Relaxed surfaces of Ba3GaN3 (P63/m)

Miller indices refer to the conventional cell with roughly a = 8.0 Å, c = 5.7 Å. A slab's termination, or an adsorbate's site, needn't be the most stable one. Unless it was free, the lattice is the bulk crystal's, which may come from another functional.

A (0001) slab with H added as an adsorbate (Ba12Ga4HN12), relaxed in r2SCAN with the first 14 atoms held:
29
Lattice="8.0125 0 0 -4.0062 6.939 0 0 0 24.448" pbc="T T F"
Ba 2.612 0.407 6.679
Ba 6.354 2.058 6.679
Ba 3.053 4.473 6.679
Ga 0 4.626 6.712
N 0.827 2.906 6.836
N -1.903 4.77 6.836
N 1.076 6.202 6.836
N 2.902 0.754 9.416
N 5.909 2.136 9.416
Ga 4.006 2.313 9.412
N 3.208 4.049 9.416
Ba 0.897 2.514 9.542
Ba -2.278 4.905 9.542
Ba 1.381 6.459 9.542
Ba 2.586 0.45 12.32
Ba 6.304 1.969 12.322
Ba 3.121 4.379 12.362
N 0.83 2.862 12.632
Ga 0.013 4.587 12.575
N -1.888 4.757 12.584
N 1.126 6.134 12.553
N 2.891 0.709 15.071
N 5.843 2.182 15.071
Ba -2.274 4.92 15.198
Ba 1.379 6.504 15.201
Ga 3.976 2.232 15.252
Ba 0.781 2.301 15.253
N 3.098 4.003 15.31
H 3.094 4.229 16.318
